Relaxed structures: amorphous Hf40Y28Ta27La5 oxide

A learned potential made each cell by melting and quenching, and DFT then relaxed it at 0 K.

A cell of the glass, with its volume free (Hf13La2O65Ta9Y9), relaxed in r2SCAN+rVV10:
98
Lattice="10.7427 0 0 0 10.7427 0 0 0 10.7427" pbc="T T T"
Hf 2.077 6.926 0.367
O 4.928 1.647 0.491
O 5.991 4.707 0.562
Y 7.491 8.72 0.661
Y 1.048 3.765 0.77
O 7.845 0.208 0.949
O 3.521 4.093 0.925
Hf 1.22 10.321 0.963
Ta 8.125 4.842 1.137
O 8.54 6.78 1.327
O 10.173 9.392 1.404
O 10.675 1.172 1.505
O 4.782 10.034 1.529
O 7.537 2.871 1.552
O 9.782 4.283 1.623
O 3.828 6.674 1.579
O 2.231 8.686 1.764
O 2.459 0.717 2.118
Hf 4.869 4.998 2.242
O 1.155 6.139 2.186
Ta 9.217 0.197 2.288
O 6.037 7.707 2.313
Ta 4.13 8.439 2.294
Hf 4.446 1.192 2.435
Y 10.22 7.64 2.745
O 1.614 3.32 2.791
O 6.947 5.074 2.826
O 4.975 3.13 3.089
O 8.329 9.304 3.082
O 6.086 0.802 3.516
Hf 7.039 2.801 3.645
O 8.417 1.168 3.707
O 0.288 10.53 3.764
Hf 1.433 1.632 3.883
Ta 7.07 7.136 3.889
Hf 1.57 4.988 3.96
O 3.61 5.178 3.959
O 3.997 8.614 4.076
O 3.527 1.268 4.34
O 8.859 6.796 4.334
O 10.42 2.204 4.614
O 0.358 8.033 4.742
O 8.262 3.782 4.798
O 10.479 4.928 4.802
O 5.873 6.12 4.875
Hf 7.313 10.42 4.854
O 6.77 8.521 5.057
O 1.985 3.335 5.258
Hf 4.005 3.436 5.273
O 5.97 3.001 5.513
Ta 0.435 9.786 5.566
O 1.769 6.081 5.746
Y 3.823 7.038 5.719
O 1.586 0.711 5.787
Ta 9.791 3.388 5.86
O 9.329 9.718 5.858
O 5.383 10.566 5.877
Ta 3.55 0.039 6.01
O 2.407 9.135 6.043
Hf 10.327 6.572 6.054
O 7.699 0.75 6.475
O 4.08 4.851 6.675
O 3.786 1.865 6.822
La 6.773 5.253 6.939
Y 6.039 1.726 7.342
O 10.41 2.111 7.32
O 8.269 3.461 7.278
O 8.721 6.522 7.254
O 5.468 7.529 7.274
O 10.663 4.699 7.364
O 0.444 7.517 7.671
O 0.501 10.209 7.663
O 3.038 7.301 7.833
Y 2.084 5.234 7.887
O 3.404 10.406 7.967
Y 1.699 1.563 8.167
La 8.902 10.509 8.195
Hf 1.846 8.886 8.467
Hf 9.608 3.364 8.835
O 3.097 3.38 8.972
O 5.648 5.572 8.994
Ta 4.749 7.269 8.96
O 6.347 0.361 9.199
O 5.956 3.037 9.168
Y 9.774 6.881 9.284
O 8.605 1.81 9.534
O 8.655 8.666 9.607
O 0.558 2.734 9.697
O 3.446 5.879 9.82
O 1.975 0.081 9.963
Ta 4.526 4.157 9.968
O 8.612 4.852 9.962
O 3.321 8.42 10.008
Y 4.435 10.42 10.013
O 0.874 5.599 10.123
O 5.786 8.433 10.066
O 0.819 8.283 10.207
Hf 6.91 1.795 10.6

A cell of the glass, with its volume free (Hf14LaO67Ta9Y10), relaxed in r2SCAN+rVV10:
101
Lattice="10.9393 0 0 0 10.9393 0 0 0 10.9393" pbc="T T T"
O 7.374 1.759 0.006
O 6.292 7.076 0.032
O 3.691 4.48 0.145
Ta 9.158 1.171 0.151
O 0.294 0.695 0.534
O 7.623 4.607 0.458
O 9.388 6.543 0.513
O 4.059 1.342 0.625
Hf 9.691 4.538 0.74
Hf 4.792 8.526 0.684
O 5.629 10.324 1.226
O 8.736 10.569 1.244
O 2.059 2.949 1.352
O 3.21 9.729 1.474
Y 9.416 8.374 1.591
O 2.265 5.868 1.673
Hf 6.55 5.908 1.678
O 9.708 2.528 1.851
O 0.726 8.857 2.02
O 4.986 7.28 2.196
Ta 0.566 1.481 2.317
Ta 3.279 4.25 2.256
Ta 4.421 0.506 2.414
O 5.199 4.543 2.398
O 10.683 4.9 2.42
O 7.575 7.401 2.615
O 2.214 0.626 2.802
O 6.128 1.22 2.918
O 10.535 0.225 3.187
O 3.922 2.469 3.227
O 7.921 4.776 3.154
Ta 1.953 9.572 3.311
O 9.836 7.418 3.548
La 8.128 0.107 3.574
Y 0.955 6.44 3.567
Hf 9.758 3.682 3.756
O 2.713 7.929 3.755
O 3.987 10.255 3.84
O 0.564 2.676 3.939
O 2.522 4.728 3.893
Y 6.227 3.124 3.983
Ta 8.245 6.496 4.257
Y 4.904 8.157 4.307
O 8.492 2.317 4.525
O 6.714 9.551 4.524
O 6.139 6.382 4.691
O 0.893 9.583 4.856
O 9.909 5.253 4.997
Y 2.559 2.849 5.099
O 4.894 3.642 5.647
O 6.348 1.307 5.735
O 1.13 6.91 5.78
O 7.537 4.851 5.898
O 8.371 7.301 5.921
O 3.835 6.001 6.196
O 4.963 8.875 6.429
Hf 6.491 10.25 6.4
O 8.67 10.668 6.402
O 1.588 4.163 6.54
Ta 5.708 5.406 6.452
Y 8.79 1.889 6.739
Hf 1.021 8.766 6.702
O 2.557 10.145 6.813
O 3.223 1.832 6.902
Hf 9.222 5.736 6.93
Ta 2.172 5.867 7.064
Hf 5.245 2.199 7.241
O 0.153 1.759 7.26
O 10.185 7.996 7.64
O 9.162 3.811 7.715
O 5.142 0.1 7.839
O 5.892 6.728 7.803
O 2.426 7.791 7.846
Hf 1.788 0.746 7.906
O 5.884 4.115 7.898
O 7.328 9.222 7.947
O 0.067 5.747 7.952
Hf 3.927 9.253 8.106
O 7.107 1.786 8.232
Hf 9.285 9.761 8.172
O 0.411 10.123 8.215
Y 0.293 3.626 8.561
O 8.335 6.079 8.804
O 2.509 5.202 8.862
Hf 6.978 7.668 9.179
O 4.672 2.367 9.336
O 9.228 0.406 9.402
O 1.815 2.241 9.444
Y 7.501 3.645 9.373
O 2.915 10.613 9.379
Hf 10.174 6.905 9.559
O 5.434 9.137 9.672
O 8.873 8.538 9.884
Y 5.783 0.489 10.037
O 9.66 3.009 10.244
O 0.292 5.138 10.433
O 0.798 7.751 10.391
Ta 3.261 2.709 10.531
O 3.297 7.828 10.483
Hf 2.193 6.169 10.622
Y 1.626 9.698 10.881

A cell of the glass, with its volume free (Hf13La2O65Ta9Y9), relaxed in r2SCAN+rVV10:
98
Lattice="11.0701 0 0 0 11.0701 0 0 0 11.0701" pbc="T T T"
O 4.925 1.304 0.018
O 3.873 9.933 0.029
Ta 2.222 8.886 0.11
O 2.002 1.432 0.281
Hf 9.016 1.841 0.295
O 6.563 10.15 0.251
O 7.445 5.329 0.547
O 5.109 6.941 0.953
O 1.534 5.426 1.093
O 0.86 8.035 1.114
O 7.513 2.773 1.195
Y 0.968 3.218 1.174
Hf 3.469 0.573 1.266
Ta 3.441 5.841 1.253
Hf 10.703 6.381 1.34
Ta 7.005 7.066 1.409
O 8.483 0.301 1.522
O 10.183 4.418 1.457
O 10.594 1.626 1.631
O 8.266 8.745 1.603
O 2.133 10.088 1.767
Hf 6.886 10.316 2.268
O 8.831 6.591 2.396
Y 8.247 4.362 2.503
O 3.145 7.551 2.6
O 3.77 4.735 2.677
O 6.225 8.414 2.84
O 4.71 10.483 2.786
O 6.484 5.81 2.857
O 10.696 9.701 2.93
Hf 9.835 0.466 3.092
O 3.539 1.67 3.067
Hf 1.35 8.664 3.089
O 0.013 7.132 3.294
O 1.195 3.342 3.469
Hf 9.247 8.281 3.568
O 6.452 0.913 3.686
Hf 4.419 8.627 3.804
O 8.343 10.154 3.845
O 8.919 2.175 3.892
Ta 4.554 0.701 4.442
O 7.116 4.032 4.446
Y 3.443 3.666 4.457
O 2.59 9.267 4.585
O 9.702 5.114 4.709
Ta 0.286 4.296 4.785
Hf 6.402 6.081 4.819
O 10.858 0.467 4.89
Ta 7.291 2.267 4.857
O 7.996 7.511 5.055
O 5.248 2.33 5.275
O 1.745 5.412 5.286
O 5.186 7.64 5.339
O 4.832 5.055 5.44
O 5.061 10.172 5.4
O 10.394 8.569 5.507
O 3.201 0.995 5.849
Ta 10.567 10.309 6.214
O 0.263 3.376 6.35
Y 9.239 6.449 6.551
O 7.626 2.077 6.671
O 7.151 5.514 6.661
O 3.253 3.83 6.791
La 6.875 9.041 6.882
La 3.08 9.536 7.018
O 8.879 10.559 6.97
O 1.983 7.484 7.126
Ta 2.419 5.703 7.166
Hf 5.453 4.528 7.388
O 0.884 10.521 7.423
Hf 3.422 1.986 7.64
O 10.267 1.733 7.952
O 4.137 5.984 7.958
O 8.417 7.716 8.132
O 9.679 4.805 8.164
Hf 8.364 1.111 8.292
O 5.12 2.788 8.409
Ta 11.031 3.46 8.381
O 1.25 5.016 8.418
O 1.697 2.354 8.537
O 3.695 0.228 8.58
O 5.04 8.898 8.567
O 6.964 10.76 8.676
O 6.279 5.135 9.163
Y 0.701 0.643 9.537
Y 8.34 5.914 9.646
O 7.867 2.437 9.694
Y 5.029 6.969 9.771
O 1.254 9.628 9.842
Hf 5.277 10.693 9.821
O 9.488 0.235 10.003
O 10.738 2.907 10.24
O 7.058 7.607 10.529
Y 8.556 9.23 10.521
O 2.973 7.251 10.626
Y 5.971 3.362 10.662
O 9.753 7.128 10.826
O 4.154 4.703 11.019

A cell of the glass, with its volume free (Hf13La2O65Ta9Y9), relaxed in r2SCAN+rVV10:
98
Lattice="10.7436 0 0 0 10.7436 0 0 0 10.7436" pbc="T T T"
O 10.506 5.568 0.005
O 4.105 3.215 0.171
La 5.769 5.21 0.316
Y 4.973 0.967 0.447
O 8.134 9.661 0.388
O 2.588 0.391 0.518
O 8.006 4.817 0.627
Hf 1.598 5.134 0.592
O 9.592 2.01 0.808
Hf 0.782 1.54 1.003
O 5.544 9.483 1.039
O 10.441 8.158 1.076
Y 1.76 8.985 1.15
O 7.076 1.329 1.258
Y 9.222 6.355 1.733
Hf 8.03 3.111 1.775
O 3.346 5.364 1.765
O 1.479 3.19 1.918
O 6.421 7.109 1.928
O 3.508 7.924 1.924
O 0.568 10.67 2.149
O 6.118 3.997 2.34
O 0.816 5.815 2.399
Y 7.675 10.317 2.431
O 4.536 1.231 2.647
O 9.682 4.137 2.587
Y 3.812 3.343 2.719
Ta 5.174 8.18 2.743
O 1.295 8.218 3.231
Hf 2.512 6.63 3.336
O 8.98 8.258 3.348
O 5.983 9.655 3.616
O 7.883 2.681 3.734
Ta 0.41 4.278 3.729
O 9.153 0.215 3.76
Hf 10.619 9.555 3.754
O 7.977 5.775 3.867
O 2.361 4.579 4.103
O 4.409 7.149 4.266
O 3.412 9.573 4.318
Hf 6.712 4.179 4.448
Hf 4.688 0.389 4.493
O 4.852 3.504 4.61
O 0.438 2.649 4.747
O 10.518 5.573 4.958
Ta 8.622 7.167 4.96
O 3.097 1.584 5.07
O 0.708 10.637 5.243
O 2.172 6.759 5.449
O 6.367 0.858 5.493
Y 8.561 1.525 5.499
O 7.027 7.918 5.506
O 10.324 8.201 5.584
O 5.93 5.442 5.878
Hf 3.523 8.385 5.899
Ta 1.487 1.494 5.956
La 3.742 4.78 6.118
O 7.602 3.485 6.235
O 8.446 10.188 6.405
O 4.767 9.842 6.522
Hf 0.47 6.685 6.732
O 8.663 6.374 6.778
O 10.443 1.663 7.033
Hf 6.593 6.775 7.177
Y 10.392 9.858 7.226
Hf 6.629 10.394 7.208
O 4.528 7.128 7.275
O 1.872 0.111 7.426
O 2.138 2.892 7.392
O 2.122 7.851 7.608
O 7.391 1.447 7.83
O 4.959 3.307 7.766
O 0.275 4.993 7.779
Ta 6.87 3.307 8.055
O 6.812 8.54 8.235
O 10.259 7.679 8.346
Hf 0.203 3.031 8.429
O 6.908 5.255 8.569
O 8.999 3.349 8.814
O 3.64 5.243 8.925
Ta 3.418 7.32 9.031
O 9.305 10.326 9.001
O 3.735 1.342 9.129
Ta 3.459 3.265 9.127
Y 9.108 5.615 9.096
Ta 2.287 10.739 9.29
O 3.506 9.235 9.438
O 6.235 10.561 9.494
O 0.784 1.39 9.653
O 0.913 9.512 9.838
O 6.577 2.843 9.915
O 1.674 3.691 9.868
Y 8.189 1.131 9.972
O 5.176 7.346 9.986
Hf 9.737 8.686 10.068
O 8.076 7.357 10.241
Ta 6.565 8.779 10.225
O 2.21 6.911 10.432

A cell of the glass, with its volume free (Hf14LaO67Ta9Y10), relaxed in r2SCAN+rVV10:
101
Lattice="10.8881 0 0 0 10.8881 0 0 0 10.8881" pbc="T T T"
O 9.34 4.709 0.266
O 9.296 0.411 0.429
O 0.521 6.379 0.634
O 7.354 2.537 0.671
O 4.787 3.133 0.698
Y 6.983 0.257 1.027
Y 3.564 1.166 1.016
Hf 1.292 8.253 1.043
O 4.818 5.943 1.165
O 10.107 8.664 1.242
O 0.959 10.361 1.202
Y 9.446 2.692 1.396
Ta 3.476 4.454 1.389
O 8.098 6.786 1.367
O 2.305 2.954 1.701
O 3.08 8.498 1.821
Y 6.601 4.489 1.856
O 5.824 8.206 1.9
Hf 9.995 5.878 2
Ta 10.083 10.543 1.991
O 5.111 0.252 2.265
O 2.671 5.802 2.443
O 7.933 9.508 2.366
O 10.883 1.402 2.554
O 8.323 1.03 2.794
Hf 4.217 7.225 2.761
O 0.274 4.209 2.852
O 8.583 4.376 2.889
Ta 7.367 7.691 2.943
O 0.611 7.268 3.025
O 4.73 4.123 3.11
O 2.72 1.038 3.188
Ta 1.408 2.482 3.41
O 6.174 6.32 3.567
O 9.156 6.758 3.775
O 9.908 10.027 3.862
Hf 4.313 0.054 4.092
Hf 7.832 10.603 4.212
Y 1.581 5.572 4.436
O 4.398 8.929 4.411
O 2.469 3.559 4.513
Hf 10.61 8.223 4.536
O 1.487 9.472 4.644
O 3.65 6.511 4.691
O 7.548 8.548 4.812
O 6.076 0.526 4.877
Hf 8.797 4.745 4.951
Hf 4.911 4.629 5.084
O 0.583 1.634 5.211
O 6.874 4.155 5.186
O 10.865 4.495 5.615
O 3.049 0.542 5.717
O 0.642 7.053 5.776
O 8.552 0.463 5.876
Ta 1.167 10.81 5.863
O 4.869 2.724 6.009
O 9.02 2.983 5.968
Ta 4.277 7.894 6.055
O 5.608 6.462 6.249
Y 7.046 2.219 6.447
O 8.591 6.136 6.398
O 10.437 9.58 6.398
O 3.575 4.862 6.681
Ta 10.756 3.109 6.928
Hf 7.255 7.477 6.865
O 5.593 8.91 6.981
Hf 3.542 1.937 7.231
O 2.927 8.315 7.257
O 1.702 2.793 7.555
Ta 9.138 10.663 7.576
O 1.595 10.65 7.725
O 10.291 1.312 7.832
O 7.94 9.135 7.84
O 4.429 0.291 7.984
La 0.528 7.656 7.969
O 7.53 0.748 8.211
O 7.247 3.515 8.393
O 10.007 4.056 8.353
O 1.589 5.627 8.417
Ta 3.359 4.955 8.539
O 4.312 3.163 8.769
Hf 6.126 10.212 8.766
O 7.251 6.839 8.851
Hf 3.027 9.777 8.949
O 4.436 6.316 9
O 10.097 9.798 9.094
Hf 8.3 5.094 9.279
O 9.797 6.588 9.263
O 4.695 8.999 9.629
Y 0.421 0.672 9.925
Hf 6.084 2.883 9.959
O 1.724 8.573 9.96
O 2.611 0.454 10.121
Y 0.487 4.666 10.114
O 5.675 0.868 10.217
Y 8.93 8.348 10.284
O 7.07 9.39 10.411
O 2.747 4.619 10.514
O 6.667 4.879 10.521
Y 5.735 7.245 10.511
O 0.144 2.592 10.715

A cell of the glass, with its volume free (Hf13La2O65Ta9Y9), relaxed in r2SCAN+rVV10:
98
Lattice="10.8852 0 0 0 10.8852 0 0 0 10.8852" pbc="T T T"
O 1.625 0.625 0.098
Y 8.588 2.934 0.078
Ta 2.187 5.919 0.054
O 7.06 1.372 0.165
O 5.202 10.519 0.345
Y 2.272 2.805 0.445
O 0.857 4.54 0.358
O 2.952 7.662 0.416
O 8.833 5.121 0.482
O 9.713 7.619 0.525
O 7.038 8.526 0.561
O 6.098 5.835 0.718
Ta 5.29 1.51 0.95
O 3.544 4.803 0.975
Hf 10.332 5.734 1.664
O 3.497 1.448 1.865
O 5.799 3.159 1.903
O 1.353 6.457 1.946
O 3.216 9.752 1.883
O 0.747 9.124 1.994
Y 5.655 9.19 2.048
O 8.672 2.232 2.209
Hf 1.492 0.247 2.28
O 1.055 2.265 2.294
Ta 2.391 8.062 2.32
Hf 5.182 5.157 2.495
O 4.32 7.298 2.633
O 6.033 0.86 2.89
O 9.346 6.944 2.996
Hf 9.778 9.005 2.995
O 10.436 0.27 3.061
O 10.473 4.383 3.072
O 7.145 4.571 3.136
O 7.775 9.492 3.123
Ta 7.201 2.64 3.421
Hf 10.327 2.354 3.56
O 3.848 4.13 3.772
O 2.133 0.081 4.112
O 2.318 7.888 4.167
La 3.97 1.472 4.303
O 5.311 9.301 4.261
O 5.635 6.033 4.381
O 8.687 3.22 4.551
Y 8.622 5.452 4.578
Hf 4.296 7.566 4.78
O 10.39 8.888 4.755
Ta 7.038 10.122 4.814
Y 1.846 4.571 4.876
O 7.936 0.901 4.969
O 5.94 2.699 4.97
O 0.537 2.767 5.302
O 10.795 5.738 5.377
O 3.466 5.914 5.669
Hf 5.06 4.474 5.764
La 1.159 9.846 5.927
O 7.809 8.929 5.961
O 5.823 0.047 6.185
O 3.324 3.128 6.195
O 7.029 4.665 6.242
O 3.127 8.566 6.38
O 3.227 0.49 6.51
O 5.367 7.643 6.652
Hf 7.159 1.666 6.847
O 8.711 6.457 6.82
O 8.782 2.867 7.245
Ta 10.747 6.308 7.159
O 1.648 5.733 7.306
Hf 4.522 9.693 7.391
Y 0.055 2.796 7.501
Hf 7.209 7.793 7.541
O 5.416 2.436 7.701
O 4.845 5.135 7.683
Hf 3.493 6.643 7.66
O 10.803 8.128 7.701
O 0.322 0.556 7.76
Ta 3.6 1.88 7.78
Hf 8.067 4.656 7.909
O 7.819 0.561 8.22
O 10.121 4.845 8.248
O 6.235 9.272 8.452
O 3.957 0.205 8.812
O 2.104 2.518 8.775
O 3.77 8.327 8.8
O 6.955 6.236 8.974
O 8.6 8.116 9.157
O 3.217 5.596 9.421
O 7.247 3.716 9.464
Ta 0.224 0.445 9.636
O 1.115 9.488 9.586
Ta 10.465 8.311 9.742
O 10.349 2.155 9.865
Y 5.25 4.606 9.866
O 0.731 6.806 9.865
Y 7.347 10.316 9.986
O 9.699 10.239 10.278
Y 3.221 9.709 10.396
O 4.423 2.534 10.456
Hf 7.72 6.803 10.809
